Relaxed structures from a DFT study of AlHF2 adsorbed on Al-terminated RuAl(100)

They can include metastable forms and reference structures, such as a clean host or a free molecule. Learned potentials proposed many of the starting structures, and made any amorphous part.

A slab (Al49F2HRu36), relaxed in rev-vdW-DF2 with the first 48 atoms held:
88
Lattice="10.7907 0 0 -4.1503 9.9606 0 0 0 25" pbc="T T F"
Al 0 0 6
Al 4.15 0.83 6
Al 8.3 1.66 6
Al 1.66 2.49 6
Al 5.81 3.32 6
Al -0.83 4.15 6
Al 3.32 4.98 6
Al 7.471 5.81 6
Al 0.83 6.64 6
Al 4.98 7.471 6
Al -1.66 8.3 6
Al 2.49 9.131 6
Ru 2.075 0.415 7.496
Ru 6.225 1.245 7.496
Ru -0.415 2.075 7.496
Ru 3.735 2.905 7.496
Ru 7.886 3.735 7.496
Ru 1.245 4.565 7.496
Ru 5.395 5.395 7.496
Ru -1.245 6.225 7.496
Ru 2.905 7.056 7.496
Ru 7.055 7.886 7.496
Ru 0.415 8.716 7.496
Ru 4.565 9.546 7.496
Al 0 0 8.993
Al 4.15 0.83 8.993
Al 8.3 1.66 8.993
Al 1.66 2.49 8.993
Al 5.81 3.32 8.993
Al -0.83 4.15 8.993
Al 3.32 4.98 8.993
Al 7.471 5.81 8.993
Al 0.83 6.64 8.993
Al 4.98 7.471 8.993
Al -1.66 8.3 8.993
Al 2.49 9.131 8.993
Ru 2.075 0.415 10.489
Ru 6.225 1.245 10.489
Ru -0.415 2.075 10.489
Ru 3.735 2.905 10.489
Ru 7.886 3.735 10.489
Ru 1.245 4.565 10.489
Ru 5.395 5.395 10.489
Ru -1.245 6.225 10.489
Ru 2.905 7.056 10.489
Ru 7.055 7.886 10.489
Ru 0.415 8.716 10.489
Ru 4.565 9.546 10.489
Al 4.141 0.824 11.964
Al 8.307 1.648 11.956
Al 1.657 2.479 11.964
Al 5.81 3.318 11.952
Al -0.828 4.159 11.959
Al 3.319 4.979 11.952
Al 7.466 5.845 11.988
Al 0.816 6.642 11.956
Al 5.014 7.48 11.988
Al -1.689 8.3 12.01
Al 2.497 9.136 11.959
Al -4.14 9.934 12.01
Ru 2.065 0.399 13.544
Ru 6.226 1.248 13.514
Ru -0.418 2.092 13.523
Ru 3.738 2.91 13.493
Ru 7.887 3.717 13.486
Ru 1.248 4.567 13.514
Ru 5.395 5.395 13.502
Ru -1.253 6.241 13.523
Ru 2.888 7.05 13.486
Ru 0.432 8.719 13.523
Ru 4.583 9.545 13.523
Ru 7.062 7.895 13.953
Al 4.143 0.847 14.771
Al 8.29 1.654 14.775
Al 1.678 2.49 14.771
Al 5.802 3.322 14.777
Al -0.829 4.167 14.776
Al 3.325 4.973 14.777
Al 7.489 5.675 14.807
Al 0.828 6.629 14.775
Al 4.848 7.436 14.807
Al 2.506 9.138 14.776
Al -0.033 0.168 14.938
Al -1.492 8.335 14.938
Al 7.146 8.021 16.528
F -1.844 8.267 16.786
F 6.68 9.778 16.786
H 6.575 7.165 17.747

A slab (Al49F2HRu36), relaxed in rev-vdW-DF2 with the first 48 atoms held:
88
Lattice="10.7907 0 0 -4.1503 9.9606 0 0 0 25" pbc="T T F"
Al 0 0 6
Al 4.15 0.83 6
Al 8.3 1.66 6
Al 1.66 2.49 6
Al 5.81 3.32 6
Al -0.83 4.15 6
Al 3.32 4.98 6
Al 7.471 5.81 6
Al 0.83 6.64 6
Al 4.98 7.471 6
Al -1.66 8.3 6
Al 2.49 9.131 6
Ru 2.075 0.415 7.496
Ru 6.225 1.245 7.496
Ru -0.415 2.075 7.496
Ru 3.735 2.905 7.496
Ru 7.886 3.735 7.496
Ru 1.245 4.565 7.496
Ru 5.395 5.395 7.496
Ru -1.245 6.225 7.496
Ru 2.905 7.056 7.496
Ru 7.055 7.886 7.496
Ru 0.415 8.716 7.496
Ru 4.565 9.546 7.496
Al 0 0 8.993
Al 4.15 0.83 8.993
Al 8.3 1.66 8.993
Al 1.66 2.49 8.993
Al 5.81 3.32 8.993
Al -0.83 4.15 8.993
Al 3.32 4.98 8.993
Al 7.471 5.81 8.993
Al 0.83 6.64 8.993
Al 4.98 7.471 8.993
Al -1.66 8.3 8.993
Al 2.49 9.131 8.993
Ru 2.075 0.415 10.489
Ru 6.225 1.245 10.489
Ru -0.415 2.075 10.489
Ru 3.735 2.905 10.489
Ru 7.886 3.735 10.489
Ru 1.245 4.565 10.489
Ru 5.395 5.395 10.489
Ru -1.245 6.225 10.489
Ru 2.905 7.056 10.489
Ru 7.055 7.886 10.489
Ru 0.415 8.716 10.489
Ru 4.565 9.546 10.489
Al 0.032 0.009 11.988
Al 4.122 0.829 12.009
Al 8.309 1.664 11.959
Al 1.67 2.465 12.008
Al 5.801 3.316 11.964
Al -0.825 4.138 11.956
Al 3.318 4.969 11.965
Al 7.47 5.808 11.953
Al 0.832 6.651 11.959
Al 4.978 7.47 11.954
Al -1.663 8.333 11.988
Al 2.479 9.13 11.957
Ru 6.244 1.248 13.51
Ru -0.399 2.074 13.524
Ru 3.724 2.888 13.541
Ru 7.884 3.737 13.516
Ru 1.241 4.584 13.52
Ru 5.399 5.4 13.495
Ru -1.244 6.207 13.488
Ru 2.908 7.056 13.515
Ru 7.054 7.884 13.503
Ru 0.407 8.732 13.524
Ru 4.551 9.54 13.495
Ru 2.087 0.425 13.931
Al 8.315 1.667 14.775
Al 5.799 3.332 14.774
Al -0.841 4.145 14.776
Al 3.337 4.978 14.77
Al 7.463 5.811 14.778
Al 0.83 6.659 14.776
Al 4.984 7.463 14.779
Al -1.644 8.167 14.806
Al 2.486 9.121 14.779
Al 6.524 9.928 14.808
Al 4.339 0.867 14.946
Al 1.62 2.66 14.93
Al 2.296 0.58 16.46
H 4.01 0.828 16.695
F 1.736 2.281 16.786
F -2.397 9.562 17.712

A slab (Al49F2HRu36), relaxed in rev-vdW-DF2 with the first 48 atoms held:
88
Lattice="10.7907 0 0 -4.1503 9.9606 0 0 0 25" pbc="T T F"
Al 0 0 6
Al 4.15 0.83 6
Al 8.3 1.66 6
Al 1.66 2.49 6
Al 5.81 3.32 6
Al -0.83 4.15 6
Al 3.32 4.98 6
Al 7.471 5.81 6
Al 0.83 6.64 6
Al 4.98 7.471 6
Al -1.66 8.3 6
Al 2.49 9.131 6
Ru 2.075 0.415 7.496
Ru 6.225 1.245 7.496
Ru -0.415 2.075 7.496
Ru 3.735 2.905 7.496
Ru 7.886 3.735 7.496
Ru 1.245 4.565 7.496
Ru 5.395 5.395 7.496
Ru -1.245 6.225 7.496
Ru 2.905 7.056 7.496
Ru 7.055 7.886 7.496
Ru 0.415 8.716 7.496
Ru 4.565 9.546 7.496
Al 0 0 8.993
Al 4.15 0.83 8.993
Al 8.3 1.66 8.993
Al 1.66 2.49 8.993
Al 5.81 3.32 8.993
Al -0.83 4.15 8.993
Al 3.32 4.98 8.993
Al 7.471 5.81 8.993
Al 0.83 6.64 8.993
Al 4.98 7.471 8.993
Al -1.66 8.3 8.993
Al 2.49 9.131 8.993
Ru 2.075 0.415 10.489
Ru 6.225 1.245 10.489
Ru -0.415 2.075 10.489
Ru 3.735 2.905 10.489
Ru 7.886 3.735 10.489
Ru 1.245 4.565 10.489
Ru 5.395 5.395 10.489
Ru -1.245 6.225 10.489
Ru 2.905 7.056 10.489
Ru 7.055 7.886 10.489
Ru 0.415 8.716 10.489
Ru 4.565 9.546 10.489
Al 4.981 7.456 11.949
Al 0.001 0.022 11.957
Al 4.159 0.838 11.966
Al 8.294 1.686 12.003
Al 1.652 2.491 11.968
Al 5.836 3.318 12.001
Al -0.857 4.142 12
Al 3.319 4.974 11.961
Al 7.478 5.779 11.98
Al 0.832 6.635 11.959
Al -1.657 8.3 11.955
Al 2.485 9.141 11.961
Ru 2.082 0.412 13.516
Ru 6.232 1.261 13.545
Ru -0.43 2.092 13.541
Ru 3.725 2.903 13.531
Ru 1.249 4.569 13.527
Ru 5.395 5.383 13.508
Ru -1.239 6.221 13.512
Ru 2.906 7.055 13.51
Ru 7.055 7.907 13.485
Ru 0.412 8.714 13.497
Ru 4.573 9.511 13.485
Ru 7.888 3.713 13.857
Al 0.006 0.015 14.769
Al 4.162 0.819 14.783
Al 1.646 2.478 14.784
Al 3.318 4.994 14.782
Al 7.451 5.919 14.768
Al 0.834 6.657 14.781
Al 4.984 7.452 14.771
Al -1.655 8.294 14.776
Al 2.48 9.13 14.769
Al 8.343 1.441 14.891
Al 5.67 3.323 14.915
Al -0.706 4.213 14.915
Al 7.943 3.443 16.319
H 8.274 1.798 16.671
F 6.284 3.537 16.925
F -1.353 4.169 16.926
